Relaxed structures from a DFT study of SiF2 adsorbed on Ni/Si-terminated NiSi(010) (axes b < a < c)

They can include metastable forms and reference structures, such as a clean host or a free molecule. Learned potentials proposed many of the starting structures, and made any amorphous part.

A slab (F2Ni40Si41), relaxed in rev-vdW-DF2 with the first 32 atoms held:
83
Lattice="11.2008 0 0 -5.6004 10.3126 0 0 0 22.5" pbc="T T F"
Ni 1.742 0.04 6
Ni 7.342 0.04 6
Si -0.473 0.931 6
Si 5.128 0.931 6
Ni 1.058 2.618 6
Ni 6.659 2.618 6
Si 3.273 3.509 6
Si 8.873 3.509 6
Ni 1.742 5.196 6
Ni 7.343 5.196 6
Si -0.473 6.087 6
Si 5.128 6.087 6
Ni 1.058 7.774 6
Ni 6.659 7.774 6
Si -2.328 8.666 6
Si 3.273 8.666 6
Si 2.328 1.647 7.682
Si 7.928 1.647 7.682
Ni -1.058 2.538 7.682
Ni 4.542 2.538 7.682
Si 0.473 4.225 7.682
Si 6.073 4.225 7.682
Ni -1.742 5.117 7.682
Ni 3.858 5.117 7.682
Si -3.273 6.803 7.682
Si 2.328 6.803 7.682
Ni -1.058 7.695 7.682
Ni 4.542 7.695 7.682
Si 0.473 9.382 7.682
Si 6.073 9.382 7.682
Ni -1.742 10.273 7.682
Ni 3.858 10.273 7.682
Si 5.139 0.928 9.344
Ni 6.657 2.629 9.345
Si 3.258 3.516 9.337
Ni 1.045 7.779 9.328
Si -2.344 8.676 9.346
Si 3.254 8.688 9.33
Ni 1.753 0.06 9.367
Ni 7.343 0.059 9.366
Si -0.461 0.949 9.357
Ni 1.069 2.635 9.397
Si 8.862 3.521 9.351
Ni 1.735 5.202 9.363
Ni 7.34 5.202 9.365
Si -0.488 6.09 9.358
Si 5.142 6.073 9.352
Ni 6.656 7.784 9.357
Ni 4.531 2.524 10.978
Ni -1.086 2.558 11.035
Si 6.06 4.189 11.05
Si 0.43 4.256 11.04
Ni 3.869 5.105 11.034
Si 2.345 6.806 11.006
Ni -1.098 7.694 11.015
Ni 4.532 7.711 10.961
Si 0.48 9.32 11.011
Si 6.07 9.385 11.029
Ni -1.718 10.273 11.046
Ni 3.889 10.29 11.03
Si 2.383 1.671 11.086
Si 7.923 1.666 11.061
Ni -1.758 5.127 11.062
Si -3.299 6.782 11.065
Ni 7.397 0.01 12.528
Ni 1.07 2.706 12.542
Ni 1.746 0.076 12.574
Si 5.318 0.83 12.575
Si -0.36 0.948 12.633
Ni 7.263 5.218 12.623
Ni 1.703 5.28 12.559
Si 5.132 6.127 12.641
Ni 1.085 7.79 12.573
Ni 6.629 7.817 12.582
Ni 6.603 2.648 12.727
Si 8.736 3.487 12.652
Si -0.431 6.105 12.697
Si -2.423 8.629 12.669
Si 3.244 8.588 12.672
Si 3.211 3.59 12.761
Si 5.003 3.156 14.293
F 4.534 1.948 15.276
F 5.308 4.333 15.36

A slab (F2Ni40Si41), relaxed in rev-vdW-DF2 with the first 32 atoms held:
83
Lattice="11.2008 0 0 -5.6004 10.3126 0 0 0 22.5" pbc="T T F"
Ni 1.742 0.04 6
Ni 7.342 0.04 6
Si -0.473 0.931 6
Si 5.128 0.931 6
Ni 1.058 2.618 6
Ni 6.659 2.618 6
Si 3.273 3.509 6
Si 8.873 3.509 6
Ni 1.742 5.196 6
Ni 7.343 5.196 6
Si -0.473 6.087 6
Si 5.128 6.087 6
Ni 1.058 7.774 6
Ni 6.659 7.774 6
Si -2.328 8.666 6
Si 3.273 8.666 6
Si 2.328 1.647 7.682
Si 7.928 1.647 7.682
Ni -1.058 2.538 7.682
Ni 4.542 2.538 7.682
Si 0.473 4.225 7.682
Si 6.073 4.225 7.682
Ni -1.742 5.117 7.682
Ni 3.858 5.117 7.682
Si -3.273 6.803 7.682
Si 2.328 6.803 7.682
Ni -1.058 7.695 7.682
Ni 4.542 7.695 7.682
Si 0.473 9.382 7.682
Si 6.073 9.382 7.682
Ni -1.742 10.273 7.682
Ni 3.858 10.273 7.682
Si -0.452 0.951 9.324
Ni 6.642 2.626 9.342
Si 8.86 3.529 9.349
Si 5.159 6.087 9.339
Ni 1.045 7.785 9.347
Si 3.237 8.675 9.321
Ni 1.762 0.046 9.358
Ni 7.327 0.055 9.353
Si 5.113 0.922 9.373
Ni 1.061 2.632 9.35
Si 3.265 3.503 9.351
Ni 1.736 5.198 9.38
Ni 7.354 5.215 9.381
Si -0.473 6.09 9.357
Ni 6.68 7.789 9.38
Si -2.313 8.675 9.363
Si 2.335 1.623 11.042
Si 7.921 1.658 11.015
Ni -1.091 2.541 11.002
Ni 4.52 2.519 11.041
Si 0.441 4.212 11.044
Si 6.055 4.197 11.032
Ni 3.874 5.103 10.998
Si 2.366 6.812 11.007
Ni -1.053 7.692 11.032
Ni 4.522 7.704 10.951
Si 6.024 9.417 10.996
Ni 3.857 10.3 10.952
Ni -1.714 5.132 11.067
Si -3.223 6.836 11.085
Si 0.475 9.365 11.056
Ni -1.716 10.259 11.113
Ni 1.764 5.231 12.514
Ni 7.325 5.228 12.548
Ni 6.574 7.846 12.505
Ni 1.661 0.082 12.573
Ni 7.391 0.078 12.561
Ni 1.032 2.628 12.557
Ni 6.668 2.648 12.587
Si 8.785 3.486 12.65
Si 5.196 6.069 12.61
Ni 1.162 7.818 12.565
Si -0.478 0.902 12.68
Si 5.248 0.907 12.692
Si 3.168 3.472 12.66
Si -0.352 6.08 12.723
Si -2.472 8.662 12.749
Si 3.294 8.678 12.65
Si -1.423 7.337 14.403
F -0.322 8.127 15.282
F -2.395 6.662 15.492

A slab (F2Ni40Si41), relaxed in rev-vdW-DF2 with the first 32 atoms held:
83
Lattice="11.2008 0 0 -5.6004 10.3126 0 0 0 22.5" pbc="T T F"
Ni 1.742 0.04 6
Ni 7.342 0.04 6
Si -0.473 0.931 6
Si 5.128 0.931 6
Ni 1.058 2.618 6
Ni 6.659 2.618 6
Si 3.273 3.509 6
Si 8.873 3.509 6
Ni 1.742 5.196 6
Ni 7.343 5.196 6
Si -0.473 6.087 6
Si 5.128 6.087 6
Ni 1.058 7.774 6
Ni 6.659 7.774 6
Si -2.328 8.666 6
Si 3.273 8.666 6
Si 2.328 1.647 7.682
Si 7.928 1.647 7.682
Ni -1.058 2.538 7.682
Ni 4.542 2.538 7.682
Si 0.473 4.225 7.682
Si 6.073 4.225 7.682
Ni -1.742 5.117 7.682
Ni 3.858 5.117 7.682
Si -3.273 6.803 7.682
Si 2.328 6.803 7.682
Ni -1.058 7.695 7.682
Ni 4.542 7.695 7.682
Si 0.473 9.382 7.682
Si 6.073 9.382 7.682
Ni -1.742 10.273 7.682
Ni 3.858 10.273 7.682
Ni 1.756 0.053 9.34
Si -0.437 0.944 9.325
Si 8.853 3.513 9.324
Si -0.446 6.114 9.329
Si -2.34 8.66 9.341
Si 3.258 8.67 9.343
Ni 7.325 0.05 9.383
Si 5.13 0.943 9.352
Ni 1.09 2.633 9.385
Ni 6.646 2.631 9.36
Si 3.297 3.509 9.377
Ni 1.766 5.195 9.369
Ni 7.33 5.203 9.35
Si 5.12 6.081 9.367
Ni 1.06 7.797 9.364
Ni 6.651 7.786 9.357
Ni -1.738 5.133 10.944
Si 7.972 1.675 11.011
Ni -1.064 2.543 10.988
Si 0.43 4.235 11.006
Si -3.253 6.82 11.004
Si 2.36 6.796 11.024
Ni -1.088 7.694 11.036
Ni 4.535 7.699 11.018
Si 6.059 9.395 11.015
Ni -1.738 10.241 10.976
Ni 3.868 10.279 10.963
Si 2.364 1.611 11.084
Ni 4.53 2.529 11.091
Si 6.071 4.201 11.053
Ni 3.89 5.106 11.107
Si 0.414 9.398 11.07
Ni 7.389 0.092 12.505
Ni 1.031 2.666 12.534
Ni 1.691 5.237 12.527
Ni 7.38 5.248 12.542
Ni 1.056 7.782 12.534
Ni 6.667 7.816 12.525
Ni 1.708 0.064 12.645
Si -0.402 0.904 12.59
Ni 6.761 2.674 12.577
Si 3.182 8.65 12.626
Si 5.273 0.949 12.716
Si 3.174 3.528 12.725
Si 8.884 3.539 12.671
Si -0.442 6.042 12.651
Si 5.242 6.097 12.655
Si -2.389 8.541 12.796
Si 3.492 0.209 14.031
F 3.818 3.383 14.22
F 3.469 0.302 15.64

A slab (F2Ni40Si41), relaxed in rev-vdW-DF2 with the first 32 atoms held:
83
Lattice="11.2008 0 0 -5.6004 10.3126 0 0 0 22.5" pbc="T T F"
Ni 1.742 0.04 6
Ni 7.342 0.04 6
Si -0.473 0.931 6
Si 5.128 0.931 6
Ni 1.058 2.618 6
Ni 6.659 2.618 6
Si 3.273 3.509 6
Si 8.873 3.509 6
Ni 1.742 5.196 6
Ni 7.343 5.196 6
Si -0.473 6.087 6
Si 5.128 6.087 6
Ni 1.058 7.774 6
Ni 6.659 7.774 6
Si -2.328 8.666 6
Si 3.273 8.666 6
Si 2.328 1.647 7.682
Si 7.928 1.647 7.682
Ni -1.058 2.538 7.682
Ni 4.542 2.538 7.682
Si 0.473 4.225 7.682
Si 6.073 4.225 7.682
Ni -1.742 5.117 7.682
Ni 3.858 5.117 7.682
Si -3.273 6.803 7.682
Si 2.328 6.803 7.682
Ni -1.058 7.695 7.682
Ni 4.542 7.695 7.682
Si 0.473 9.382 7.682
Si 6.073 9.382 7.682
Ni -1.742 10.273 7.682
Ni 3.858 10.273 7.682
Ni 7.362 0.044 9.341
Si -0.462 0.926 9.349
Si 5.142 0.954 9.35
Si 8.844 3.505 9.34
Ni 1.758 5.203 9.348
Si -0.432 6.098 9.318
Si -2.347 8.685 9.323
Ni 1.74 0.051 9.351
Ni 1.067 2.625 9.378
Ni 6.649 2.64 9.382
Si 3.277 3.51 9.36
Ni 7.323 5.206 9.381
Si 5.115 6.099 9.363
Ni 1.078 7.793 9.351
Ni 6.641 7.785 9.356
Si 3.291 8.654 9.374
Ni -1.723 5.13 10.943
Ni -1.059 7.72 10.948
Si 2.355 1.635 11.046
Si 7.948 1.618 11.034
Ni -1.074 2.521 11.001
Si 0.431 4.234 11.006
Ni 3.854 5.116 11.032
Si -3.228 6.841 10.997
Si 0.478 9.393 11.013
Si 6.066 9.354 11.041
Ni -1.711 10.278 11.001
Ni 3.881 10.256 11.037
Ni 4.513 2.551 11.074
Si 6.023 4.255 11.082
Si 2.324 6.788 11.057
Ni 4.516 7.677 11.117
Ni 6.678 2.65 12.546
Ni 1.032 2.657 12.517
Ni 7.428 5.263 12.5
Ni 1.768 0.045 12.558
Ni 7.333 0.067 12.587
Si 5.215 0.907 12.649
Si 8.808 3.492 12.616
Ni 1.634 5.242 12.563
Si -0.5 6.102 12.645
Ni 1.006 7.814 12.559
Ni 6.738 7.817 12.577
Si -0.369 0.893 12.653
Si 3.147 3.506 12.726
Si 5.273 6.08 12.746
Si -2.32 8.634 12.682
Si 3.152 8.638 12.697
Si 4.223 4.76 14.406
F 3.127 5.56 15.283
F 5.195 4.086 15.495
